Relaxed structures from a DFT study of interstitial H in amorphous In-Ga-Zn oxide (In:Ga:Zn = 1:2:1)

They can include metastable forms and reference structures, such as a clean host or a free molecule. Learned potentials proposed many of the starting structures, and made any amorphous part.

A periodic cell (Ga36HIn18O99Zn18, charge +1), relaxed in HSE06:
172
Lattice="13.0226 0 0 0 13.0226 0 0 0 13.0226" pbc="T T T"
Zn 10.792 4.545 0.01
O 11.018 12.994 0.127
O 0.895 12.19 0.226
Zn 7.084 1.554 0.264
O 2.157 6.589 0.423
O 6.511 9.216 0.414
Ga 6.031 7.434 0.518
Zn 9.008 6.907 0.759
O 4.077 11.151 0.76
O 10.922 2.873 0.949
O 6.022 0.001 1.036
O 7.319 3.583 0.965
Ga 10.883 9.268 1.116
Zn 2.217 11.065 1.134
O 1.457 9.335 1.366
O 8.61 1.212 1.56
O 11.899 7.731 1.566
In 12.363 12.278 1.606
O 4.513 2.436 1.681
O 9.913 5.419 1.678
O 9.261 8.586 1.718
In 5.936 10.834 1.779
In 5.518 4.431 2.034
In 9.105 3.181 2.111
In 1.607 5.574 2.095
O 5.724 6.598 2.136
O 11.628 10.511 2.161
O 8.019 11.343 2.274
Zn 12.414 2.977 2.412
Ga 11.442 6.173 2.412
Zn 5.022 0.654 2.649
O 1.338 2.385 2.635
O 12.757 4.899 2.585
O 3.295 4.631 2.678
Zn 0.278 8.632 2.704
Ga 8.189 0.052 2.884
Ga 3.118 2.815 2.903
O 12.258 0.899 2.982
Ga 8.441 9.665 2.993
O 1.067 11.981 3.055
O 6.685 9.198 3.166
O 1.205 7.025 3.506
O 5.103 11.726 3.54
Ga 1.149 0.796 3.58
Ga 5.616 7.795 3.583
O 10.681 3.063 3.661
O 4.014 8.689 3.724
O 6.735 0.791 3.815
O 3.385 1.181 3.796
O 8.085 3.888 3.837
O 5.274 3.676 3.97
O 9.613 0.067 4.114
Ga 10.958 1.315 4.264
O 11.09 6.439 4.27
Zn 3.725 10.591 4.291
Ga 0.335 10.906 4.446
O 12.605 9.194 4.456
O 9.486 9.735 4.489
In 9.682 4.837 4.728
Zn 0.052 6.016 4.898
In 2.637 7.713 4.891
Zn 10.801 8.392 4.907
In 6.794 2.645 5
O 5.84 6.633 4.973
Ga 4.881 5.05 5.133
O 1.961 10.225 5.104
Ga 5.932 12.446 5.118
O 1.177 0.862 5.412
O 0.591 4.266 5.535
O 3.217 5.623 5.535
In 9.718 11.54 5.481
O 12.128 11.767 5.511
O 7.473 11.667 5.772
In 3.251 0.859 5.912
O 11.531 1.385 5.993
O 4.065 11.919 5.953
O 5.604 1.03 6.178
O 8.771 6.02 6.247
O 1.02 7.214 6.185
Zn 12.258 3.172 6.306
O 10.378 3.897 6.433
Ga 2.187 4.314 6.399
O 8.079 1.985 6.514
O 5.936 4.327 6.505
Zn 0.021 8.89 6.485
Ga 12.869 0.088 6.613
O 3.253 2.823 6.634
Zn 6.915 6.123 6.573
O 3.618 8.587 6.62
O 11.157 8.683 6.856
In 2.692 10.66 7.096
H 11.453 7.1 7.444
Ga 9.484 2.683 7.468
O 11.496 6.117 7.505
Zn 7.262 10.881 7.545
O 10.144 11.495 7.529
O 1.418 12.402 7.5
Ga 6.92 0.96 7.578
Zn 4.85 3.229 7.731
Ga 9.761 5.481 7.696
Ga 4.998 8.496 7.832
In 2.167 7.318 7.949
O 6.431 7.374 8.011
O 1.204 9.358 7.955
O 8.459 9.392 7.987
O 2.087 5.129 8.094
Ga 10.269 9.696 8.081
O 5.476 10.245 8.132
O 12.505 3.342 8.194
O 12.202 0.335 8.444
O 7.354 12.533 8.549
O 9.478 1.404 8.763
O 6.138 2.092 8.766
O 9.299 4.038 8.801
Ga 10.438 12.871 8.778
In 12.905 5.227 8.897
Ga 7.841 8.013 8.98
O 9.055 6.645 9.144
O 3.821 7.876 9.086
O 2.957 11.156 9.184
Ga 1.339 12.164 9.331
O 0.707 7.06 9.429
O 4.132 3.503 9.58
In 12.789 2.033 9.7
Ga 4.673 10.9 9.693
Ga 2.678 4.549 9.811
O 10.896 9.326 9.785
In 0.805 9.016 10.062
O 1.024 3.848 10.324
O 0.332 10.982 10.313
O 1.216 0.653 10.405
Ga 5.623 2.782 10.376
O 11.502 5.66 10.377
O 10.241 12.142 10.433
Zn 7.091 12.81 10.411
In 9.024 2.711 10.492
Ga 9.698 5.807 10.627
O 5.178 12.388 10.604
O 8.016 8.693 10.745
O 7.074 3.798 10.822
O 3.172 5.987 10.793
O 5.216 9.482 10.789
Ga 3.935 7.968 10.903
O 11.077 2.227 10.971
Zn 11.62 10.957 10.953
Ga 9.816 8.855 11.193
O 2.436 8.894 11.437
O 8.161 1.064 11.591
Ga 6.784 9.744 11.704
O 9.268 4.491 11.82
Ga 12.147 6.685 11.774
O 7.544 11.392 11.796
O 5.368 1.914 11.987
O 10.181 7.193 11.979
O 12.953 8.271 11.954
Ga 1.347 0.632 12.269
Zn 0.786 3.889 12.264
In 9.283 12.34 12.283
Ga 7.077 4.632 12.447
Ga 3.561 5.635 12.542
O 4.612 7.252 12.454
O 10.428 10.076 12.463
In 4.631 12.735 12.531
Ga 11.44 1.689 12.674
O 0.228 2.021 12.703
O 3.04 1.012 12.764
O 2.648 3.958 12.809
O 7.418 6.413 12.844
Ga 3.942 2.669 12.949
O 12.557 5.274 12.856
Ga 1.567 8.267 12.937
O 5.139 4.61 12.956

A periodic cell (Ga36HIn18O99Zn18, charge +1), relaxed in r2SCAN:
172
Lattice="13.0226 0 0 0 13.0226 0 0 0 13.0226" pbc="T T T"
O 11.027 12.965 0.135
O 0.907 12.159 0.23
Zn 7.083 1.54 0.289
O 6.507 9.182 0.441
O 2.166 6.564 0.498
Ga 6.011 7.41 0.564
Zn 8.969 6.833 0.755
Ga 10.829 9.014 0.84
O 4.097 11.118 0.756
O 10.897 2.901 0.898
O 7.329 3.58 0.956
Zn 2.249 11.057 1.124
O 6.042 13.002 1.059
O 1.462 9.341 1.307
O 8.631 1.221 1.544
O 11.977 7.688 1.541
In 12.378 12.268 1.6
O 4.558 2.428 1.733
O 9.914 5.392 1.682
O 9.263 8.511 1.719
In 5.96 10.82 1.788
O 11.336 10.499 1.929
In 9.12 3.205 2.109
In 5.556 4.418 2.082
In 1.626 5.49 2.165
O 5.727 6.586 2.186
O 8.065 11.338 2.226
Zn 12.425 2.926 2.347
Ga 11.479 6.13 2.381
O 12.755 4.822 2.488
O 1.381 2.362 2.647
Zn 0.435 8.469 2.628
Zn 5.042 0.639 2.66
O 3.339 4.61 2.749
H 11.648 10.097 2.807
Ga 8.216 0.05 2.856
O 12.269 0.9 2.959
Ga 3.162 2.788 2.976
Ga 8.494 9.654 2.952
O 1.023 11.933 3.058
O 6.727 9.208 3.19
O 5.133 11.73 3.549
Ga 1.166 0.766 3.578
O 10.7 3.065 3.627
O 1.192 6.954 3.568
Ga 5.66 7.802 3.629
O 4.052 8.702 3.736
O 6.774 0.795 3.815
O 3.425 1.135 3.828
O 8.076 3.937 3.832
O 5.271 3.681 4.046
O 12.418 9.397 3.958
O 9.648 0.072 4.08
O 11.162 6.46 4.245
Ga 10.978 1.34 4.266
Zn 3.772 10.594 4.318
O 9.55 9.758 4.446
Ga 0.383 10.847 4.526
In 9.72 4.846 4.732
Zn 10.922 8.438 4.789
In 2.595 7.797 4.889
In 6.824 2.655 5.011
O 5.89 6.655 5.029
Zn 12.986 6.008 5.144
O 1.984 10.107 5.061
Ga 5.974 12.458 5.106
Ga 4.908 5.086 5.202
O 1.212 0.794 5.407
O 0.619 4.211 5.534
In 9.729 11.559 5.462
O 12.162 11.691 5.574
O 3.246 5.657 5.651
O 7.505 11.662 5.758
In 3.278 0.807 5.96
O 11.596 1.332 5.975
O 4.049 11.841 5.971
O 8.874 6.296 6.067
O 5.625 0.991 6.195
O 1.052 7.261 6.204
Zn 12.245 3.156 6.316
O 10.407 3.846 6.355
Ga 2.213 4.273 6.399
Ga 12.895 0.06 6.625
O 8.07 2.087 6.571
O 3.304 2.803 6.644
O 5.992 4.373 6.57
Zn 7.046 6.1 6.582
O 3.623 8.578 6.658
O 10.843 8.564 6.877
In 2.611 10.59 7.105
O 11.84 6.153 7.218
Ga 10.143 6.754 7.284
Zn 12.727 8.089 7.406
Ga 9.465 2.887 7.531
Zn 7.183 10.939 7.526
O 10.142 11.548 7.51
O 1.476 12.423 7.527
Ga 6.958 1 7.604
Zn 4.871 3.261 7.759
Ga 5.035 8.48 7.829
In 2.297 7.209 7.914
O 6.462 7.342 8.007
O 1.103 9.36 7.988
O 8.364 9.484 8.048
O 2.059 5.057 8.123
Ga 10.158 9.81 8.114
O 5.461 10.237 8.149
O 12.386 3.289 8.227
O 12.232 0.287 8.475
O 7.382 12.553 8.558
O 9.471 1.458 8.713
O 6.096 2.076 8.79
In 12.852 5.195 8.848
Ga 10.426 12.938 8.759
O 9.216 6.852 8.948
O 9.164 4.025 8.977
Ga 7.801 8.051 9.005
O 3.899 7.78 9.097
O 0.615 7.137 9.21
O 2.903 11.036 9.236
Ga 1.336 12.163 9.358
O 4.099 3.488 9.613
In 12.785 2.007 9.733
O 10.89 9.337 9.736
Ga 4.641 10.858 9.717
Ga 2.627 4.503 9.857
Ga 9.664 5.395 10.063
In 0.937 9.053 10.081
O 0.955 3.838 10.35
O 11.42 5.841 10.263
O 1.264 0.663 10.431
Ga 5.567 2.723 10.413
O 0.349 11.005 10.387
O 10.183 12.157 10.392
Zn 7.076 12.744 10.42
In 8.949 2.584 10.537
O 5.145 12.37 10.59
O 3.056 5.977 10.835
O 8.011 8.604 10.783
O 5.237 9.422 10.776
O 7.021 3.728 10.858
Ga 3.976 7.909 10.913
Zn 11.602 11.003 10.871
O 11.042 2.205 10.979
Ga 9.818 8.837 11.148
O 2.515 8.877 11.466
O 8.126 0.973 11.634
O 9.232 4.605 11.706
Ga 6.778 9.686 11.727
Ga 12.033 6.726 11.774
O 7.504 11.342 11.796
O 13.019 8.238 11.889
O 5.342 1.858 12.029
Ga 1.354 0.631 12.301
Zn 0.734 3.891 12.304
O 10.347 7.502 12.328
In 9.284 12.231 12.322
Ga 7.076 4.628 12.433
O 10.371 10.168 12.376
O 4.619 7.188 12.466
In 4.635 12.735 12.543
Ga 3.526 5.598 12.578
Ga 11.411 1.667 12.68
O 0.207 2.004 12.732
O 12.478 5.266 12.769
O 3.03 1.004 12.864
O 2.597 3.928 12.86
Zn 10.707 4.557 12.93
O 7.378 6.399 12.854
Ga 1.588 8.212 12.921
Ga 3.941 2.673 13.011
O 5.1 4.554 12.979

A periodic cell (Ga36HIn18O99Zn18, charge +1), relaxed in HSE06:
172
Lattice="13.0226 0 0 0 13.0226 0 0 0 13.0226" pbc="T T T"
O 11.01 12.969 0.131
O 0.908 12.171 0.246
Zn 7.097 1.549 0.282
O 6.468 9.2 0.44
O 2.188 6.554 0.506
Ga 5.998 7.421 0.565
Zn 8.972 6.831 0.765
Ga 10.815 9.009 0.834
O 4.1 11.161 0.813
O 10.897 2.906 0.896
O 7.326 3.595 0.967
Zn 2.241 11.043 1.126
O 6.051 13.012 1.06
O 1.475 9.32 1.297
O 8.653 1.252 1.532
O 11.961 7.687 1.542
In 12.363 12.258 1.581
O 4.542 2.434 1.708
O 9.932 5.393 1.674
O 9.249 8.524 1.71
In 5.955 10.832 1.821
O 11.34 10.492 1.913
In 9.128 3.228 2.11
In 5.521 4.428 2.061
In 1.661 5.528 2.193
O 5.677 6.604 2.181
Zn 12.432 2.938 2.339
O 8.053 11.347 2.252
Ga 11.496 6.117 2.373
O 12.797 4.836 2.462
Zn 0.42 8.476 2.616
Zn 5.079 0.667 2.663
O 1.365 2.3 2.666
Ga 8.275 0.064 2.825
O 3.32 4.565 2.754
H 11.641 10.096 2.79
O 12.242 0.878 2.939
Ga 3.133 2.748 2.942
Ga 8.489 9.657 2.954
O 0.979 11.917 3.059
O 6.725 9.209 3.177
Ga 1.079 0.731 3.599
O 10.727 3.073 3.614
O 1.212 6.982 3.574
Ga 5.647 7.816 3.628
O 5.191 11.752 3.616
O 6.853 0.847 3.79
O 3.512 1.165 3.832
O 8.14 3.942 3.848
O 4.063 8.737 3.788
O 12.396 9.395 3.944
O 5.343 3.735 4.022
O 9.669 0.071 4.079
O 11.179 6.439 4.238
Ga 10.978 1.354 4.255
O 9.555 9.753 4.437
Zn 3.819 10.615 4.43
Ga 0.365 10.831 4.524
In 9.755 4.849 4.752
Zn 10.917 8.426 4.786
In 2.576 7.85 4.909
In 6.857 2.707 5.005
O 5.899 6.671 5.021
Ga 6.158 12.523 5.031
Zn 13.016 5.998 5.141
O 1.948 10.078 5.067
Ga 4.919 5.105 5.191
O 1.244 0.718 5.41
In 9.792 11.547 5.444
O 0.63 4.203 5.546
O 3.252 5.645 5.631
O 12.14 11.683 5.564
O 7.588 11.656 5.754
In 3.322 0.8 5.912
O 11.646 1.335 5.935
O 3.913 11.82 6.045
O 8.888 6.283 6.078
O 5.656 0.935 6.163
O 1.055 7.252 6.215
Zn 12.248 3.156 6.339
O 10.396 3.805 6.351
Ga 2.233 4.267 6.391
Ga 12.879 0.043 6.635
O 8.038 2.11 6.584
O 3.309 2.783 6.634
O 5.991 4.384 6.56
Zn 7.045 6.128 6.574
O 3.602 8.576 6.68
O 10.842 8.56 6.883
In 2.534 10.597 7.122
O 11.824 6.147 7.239
Ga 10.137 6.765 7.3
Zn 12.725 8.058 7.426
Ga 9.434 2.897 7.543
Zn 7.189 10.947 7.519
O 10.143 11.543 7.503
Ga 6.937 1.005 7.605
O 1.363 12.36 7.579
Zn 4.858 3.283 7.758
Ga 5.021 8.494 7.836
In 2.3 7.2 7.918
O 6.454 7.361 8.004
O 1.1 9.327 8.017
O 2.074 5.054 8.112
O 8.36 9.482 8.051
Ga 10.147 9.81 8.109
O 12.387 3.303 8.244
O 5.475 10.236 8.164
O 12.171 0.339 8.458
O 7.368 12.562 8.553
O 9.434 1.465 8.718
Ga 10.393 12.946 8.745
O 6.056 2.066 8.781
In 12.852 5.193 8.856
O 9.156 4.026 8.988
O 9.197 6.85 8.952
Ga 7.789 8.058 9.008
O 3.898 7.769 9.098
O 0.627 7.114 9.215
O 2.898 11.049 9.249
Ga 1.327 12.139 9.4
O 4.111 3.521 9.617
In 12.761 2.002 9.725
O 10.858 9.326 9.733
Ga 4.635 10.864 9.713
Ga 2.622 4.507 9.85
Ga 9.659 5.399 10.062
In 0.95 9.027 10.093
O 0.959 3.828 10.335
O 11.412 5.851 10.252
O 1.211 0.648 10.444
Ga 5.569 2.735 10.405
O 0.346 10.966 10.409
O 10.193 12.149 10.371
Zn 7.063 12.739 10.419
In 8.953 2.591 10.544
O 5.144 12.347 10.627
O 3.044 5.978 10.83
O 7.994 8.602 10.786
O 5.23 9.43 10.776
Zn 11.59 10.967 10.846
O 7.027 3.721 10.872
Ga 3.983 7.912 10.908
O 11.036 2.2 10.987
Ga 9.796 8.833 11.15
O 2.519 8.864 11.469
O 8.134 0.974 11.623
O 9.232 4.612 11.699
Ga 6.766 9.695 11.73
Ga 12.023 6.723 11.765
O 7.529 11.332 11.781
O 0.013 8.211 11.885
O 5.341 1.863 12.014
Ga 1.344 0.636 12.307
Zn 0.741 3.89 12.288
O 10.346 7.506 12.324
In 9.299 12.234 12.271
Ga 7.069 4.633 12.442
O 4.632 7.174 12.442
O 10.366 10.159 12.368
Ga 3.53 5.593 12.558
In 4.638 12.738 12.564
Ga 11.408 1.669 12.687
O 0.201 2.005 12.744
O 12.473 5.261 12.742
O 3.032 0.999 12.824
O 2.611 3.921 12.824
Zn 10.708 4.553 12.922
O 7.37 6.398 12.884
Ga 1.597 8.191 12.917
Ga 3.94 2.665 12.988
O 5.103 4.563 12.976

A periodic cell (Ga36HIn18O99Zn18, charge +1), relaxed in r2SCAN:
172
Lattice="13.0226 0 0 0 13.0226 0 0 0 13.0226" pbc="T T T"
O 11.028 12.923 0.128
Zn 7.044 1.572 0.288
O 0.898 12.136 0.253
O 6.452 9.177 0.417
O 2.172 6.593 0.471
Ga 5.964 7.399 0.511
Zn 9.009 6.865 0.687
O 4.065 11.118 0.747
O 10.888 2.876 0.883
O 7.285 3.588 0.953
Ga 10.889 9.164 1.033
O 6.008 13.017 1.054
Zn 2.219 11.028 1.18
O 1.438 9.307 1.426
O 8.618 1.218 1.513
O 11.945 7.667 1.545
O 9.901 5.378 1.629
In 12.349 12.174 1.627
O 4.518 2.445 1.713
O 9.267 8.535 1.704
In 5.924 10.833 1.779
In 9.109 3.219 2.086
In 5.484 4.437 2.061
O 5.63 6.614 2.144
In 1.613 5.551 2.155
O 11.647 10.366 2.155
O 8.055 11.35 2.172
Zn 12.421 2.899 2.326
Ga 11.468 6.086 2.347
O 12.761 4.799 2.438
O 1.347 2.301 2.649
Zn 5.036 0.664 2.659
Zn 0.229 8.587 2.746
Ga 8.211 0.053 2.837
O 3.291 4.598 2.755
Ga 3.106 2.778 2.947
Ga 8.461 9.672 2.918
O 12.253 0.842 2.956
O 1.054 11.894 3.099
O 6.701 9.229 3.151
Ga 1.109 0.726 3.601
O 10.701 3.043 3.599
O 1.148 6.987 3.558
Ga 5.652 7.815 3.603
O 5.125 11.739 3.561
O 6.777 0.802 3.798
O 3.455 1.163 3.827
O 8.098 3.945 3.825
O 4.057 8.724 3.767
O 5.306 3.713 4.031
O 9.629 0.049 4.066
Ga 10.955 1.321 4.239
O 11.128 6.427 4.204
Zn 3.753 10.621 4.34
O 9.484 9.745 4.433
Ga 0.341 10.803 4.507
O 12.582 9.097 4.566
Zn 10.761 8.372 4.676
In 9.717 4.843 4.75
In 2.611 7.761 4.86
In 6.848 2.663 4.992
O 5.951 6.676 5
O 1.986 10.128 5.108
Ga 5.991 12.471 5.104
Ga 4.969 5.11 5.194
Zn 12.954 6 5.17
O 1.219 0.78 5.433
O 0.644 4.204 5.496
In 9.761 11.537 5.456
O 12.12 11.676 5.543
O 3.297 5.668 5.624
O 7.518 11.669 5.754
In 3.308 0.843 5.926
O 11.59 1.306 5.943
O 4.053 11.871 6.001
O 8.944 6.332 6.099
O 5.654 1.013 6.19
O 1.117 7.205 6.214
Zn 12.276 3.118 6.253
O 10.441 3.816 6.327
Ga 2.243 4.296 6.351
O 8.108 2.09 6.544
Ga 12.861 0.034 6.618
O 3.334 2.829 6.634
O 6.048 4.405 6.561
Zn 7.101 6.153 6.58
Zn 12.839 8.598 6.628
O 3.616 8.562 6.704
O 10.86 8.607 6.875
In 2.628 10.584 7.12
O 11.913 6.136 7.155
Ga 10.248 6.805 7.303
Ga 9.5 2.886 7.526
Zn 7.208 10.926 7.512
O 10.138 11.537 7.522
O 1.377 12.308 7.526
Ga 7.01 1.006 7.591
Zn 4.937 3.263 7.722
In 2.261 7.257 7.943
Ga 5.02 8.477 7.892
O 6.462 7.352 8.037
O 1.08 9.219 8.013
O 2.022 5.056 8.086
O 8.386 9.482 8.051
O 5.465 10.246 8.149
O 12.368 3.218 8.171
Ga 10.184 9.805 8.156
O 12.19 0.262 8.473
O 7.363 12.541 8.553
O 9.439 1.451 8.712
In 12.846 5.132 8.742
O 6.168 2.102 8.78
Ga 10.384 12.921 8.784
O 9.262 6.879 8.949
O 9.198 4.041 8.955
Ga 7.83 8.053 9.011
O 3.87 7.815 9.187
O 2.887 11.039 9.235
Ga 1.296 12.151 9.362
O 4.117 3.448 9.562
O 0.916 6.946 9.635
In 12.745 1.965 9.716
Ga 4.658 10.993 9.654
Ga 2.592 4.355 9.783
O 10.91 9.348 9.79
Ga 9.706 5.415 10.053
In 0.794 9.065 10.114
O 11.486 5.836 10.163
O 0.921 3.733 10.294
H 1.625 6.551 10.276
O 1.243 0.635 10.435
Ga 5.585 2.714 10.399
O 0.279 11.016 10.381
O 10.12 12.147 10.422
Zn 7.081 12.797 10.412
In 8.947 2.622 10.531
O 5.126 12.496 10.546
O 7.004 3.769 10.849
O 2.837 5.854 10.789
O 8.008 8.659 10.782
O 5.212 9.616 10.821
O 11.028 2.15 10.974
Ga 3.984 8.198 10.969
Zn 11.551 11.034 10.971
Ga 9.833 8.817 11.2
O 2.406 8.921 11.513
O 8.1 1.02 11.629
O 9.271 4.57 11.66
Ga 12.003 6.699 11.735
Ga 6.802 9.733 11.737
O 7.457 11.41 11.835
O 12.94 8.249 11.929
O 5.327 1.888 12.027
O 10.258 7.319 12.161
Ga 1.331 0.599 12.311
Zn 0.726 3.858 12.26
O 4.62 7.17 12.32
Ga 7.011 4.642 12.435
In 9.232 12.29 12.368
Ga 3.472 5.611 12.498
O 10.373 10.128 12.456
In 4.618 12.732 12.53
Ga 11.409 1.634 12.681
O 0.199 1.984 12.735
O 12.483 5.245 12.714
O 3.014 0.998 12.836
O 2.57 3.928 12.851
Zn 10.715 4.531 12.911
O 7.364 6.397 12.864
Ga 3.902 2.67 12.991
O 5.058 4.599 12.955
Ga 1.498 8.239 12.992

A periodic cell (Ga36HIn18O99Zn18, charge +1), relaxed in r2SCAN:
172
Lattice="13.0226 0 0 0 13.0226 0 0 0 13.0226" pbc="T T T"
O 0.888 12.149 0.224
O 10.966 12.945 0.164
Zn 7.104 1.518 0.294
O 6.466 9.182 0.432
O 2.221 6.544 0.45
Ga 6.005 7.402 0.576
Zn 9.023 6.841 0.797
O 4.083 11.124 0.802
O 10.903 2.909 0.94
O 7.333 3.555 0.98
Ga 10.81 9.117 0.959
O 6.05 12.989 1.038
Zn 2.218 11.044 1.14
O 1.544 9.28 1.31
O 11.93 7.639 1.448
O 8.65 1.217 1.555
In 12.329 12.188 1.595
O 4.561 2.431 1.74
O 9.932 5.371 1.723
O 9.24 8.534 1.756
In 5.975 10.822 1.787
O 11.691 10.325 1.98
In 9.126 3.203 2.137
In 5.548 4.422 2.108
In 1.675 5.564 2.154
O 5.621 6.603 2.192
O 8.075 11.327 2.28
Zn 12.447 2.923 2.358
Ga 11.526 6.105 2.367
O 12.823 4.814 2.538
Zn 0.176 8.712 2.509
O 1.395 2.316 2.618
Zn 5.104 0.669 2.662
O 3.323 4.599 2.814
Ga 8.264 0.047 2.874
O 12.267 0.865 2.963
Ga 3.154 2.773 2.976
Ga 8.469 9.636 3.021
O 1.035 11.917 3.029
O 6.695 9.191 3.208
Ga 1.148 0.733 3.535
O 1.147 7.039 3.461
O 10.727 3.058 3.649
Ga 5.566 7.816 3.642
O 5.224 11.786 3.556
O 4.008 8.794 3.745
O 6.839 0.834 3.829
O 3.493 1.148 3.835
O 8.104 3.958 3.853
O 9.68 0.064 4.12
O 5.293 3.699 4.077
O 11.21 6.45 4.231
Ga 11.004 1.341 4.285
O 12.728 9.165 4.33
Zn 3.859 10.693 4.308
O 9.582 9.745 4.472
Ga 0.351 10.864 4.477
In 9.765 4.872 4.716
In 2.299 8.191 4.757
Zn 10.991 8.461 4.788
Zn 0.099 5.986 4.952
O 5.822 6.667 5.043
In 6.872 2.694 5.05
O 2.051 10.332 5.051
Ga 6.058 12.51 5.113
Ga 4.898 5.075 5.255
O 1.268 0.783 5.364
O 0.651 4.179 5.518
In 9.73 11.54 5.496
O 12.207 11.695 5.62
O 7.542 11.664 5.8
In 3.337 0.795 5.939
O 11.649 1.365 5.995
O 3.294 5.537 5.959
O 8.893 6.3 6.048
O 4.14 11.874 5.995
O 1.101 7.219 6.145
O 5.694 1.027 6.209
Zn 12.236 3.225 6.347
O 10.411 3.872 6.359
Ga 2.192 4.111 6.46
Zn 7.065 6.116 6.537
Ga 12.965 0.121 6.561
O 8.131 2.091 6.606
O 6.046 4.353 6.582
O 3.53 8.628 6.643
O 3.32 2.704 6.743
O 10.801 8.545 6.893
In 2.664 10.663 7.094
H 12.988 10.454 7.247
O 11.843 6.155 7.274
Ga 10.14 6.753 7.291
Zn 12.755 8.007 7.315
O 10.204 11.51 7.535
Ga 7.007 1.012 7.623
Ga 9.521 2.899 7.561
O 0.573 9.796 7.621
Zn 7.154 10.948 7.569
O 1.555 12.494 7.564
In 2.537 6.898 7.657
Zn 4.919 3.247 7.778
Ga 5.016 8.499 7.762
O 6.488 7.401 7.905
O 8.34 9.521 8.132
O 5.405 10.258 8.109
O 1.959 4.899 8.191
Ga 10.145 9.766 8.153
O 12.362 3.34 8.267
O 12.306 0.235 8.494
O 7.422 12.567 8.585
O 9.589 1.459 8.733
O 6.147 2.076 8.826
Ga 10.45 12.893 8.781
In 12.9 5.279 8.871
O 0.852 7.36 8.935
O 9.219 4.023 9.013
O 9.203 6.831 8.953
O 3.984 7.588 8.992
Ga 7.781 8.033 9.01
O 2.786 10.547 9.191
Ga 0.875 12.33 9.272
O 4.105 3.453 9.63
Ga 4.531 10.707 9.723
In 12.719 2.126 9.823
O 10.837 9.284 9.783
Ga 2.608 4.413 9.921
In 1.165 9.132 9.98
Ga 9.737 5.413 10.084
O 11.499 5.913 10.28
O 0.311 10.972 10.337
Ga 5.585 2.72 10.439
O 0.906 3.876 10.437
O 10.285 12.13 10.414
Zn 6.953 12.708 10.418
O 1.132 0.706 10.468
In 8.938 2.586 10.552
O 5.013 12.247 10.571
O 5.274 9.29 10.684
O 3.054 5.93 10.82
Ga 4.009 7.762 10.818
O 7.972 8.523 10.809
O 7.029 3.732 10.893
Zn 11.593 10.829 10.952
O 11.006 2.218 11.06
Ga 9.769 8.763 11.185
O 2.636 8.823 11.454
O 8.093 0.946 11.602
O 9.256 4.609 11.705
Ga 6.748 9.644 11.705
O 0.1 8.223 11.787
O 7.464 11.311 11.754
Ga 12.048 6.771 11.861
O 5.348 1.806 12.021
Ga 1.323 0.637 12.332
O 10.311 7.416 12.302
In 9.263 12.213 12.254
Zn 0.725 3.898 12.402
O 4.714 7.093 12.375
O 10.305 10.128 12.404
Ga 7.097 4.626 12.472
In 4.606 12.701 12.547
Ga 3.566 5.562 12.562
O 3.019 0.997 12.84
Ga 11.389 1.642 12.75
O 0.183 2.009 12.798
O 2.619 3.899 12.828
O 12.47 5.277 12.828
Ga 1.646 8.204 12.884
Ga 3.96 2.646 13.013
O 5.114 4.507 12.997
Zn 10.701 4.552 12.95
O 7.401 6.37 12.965
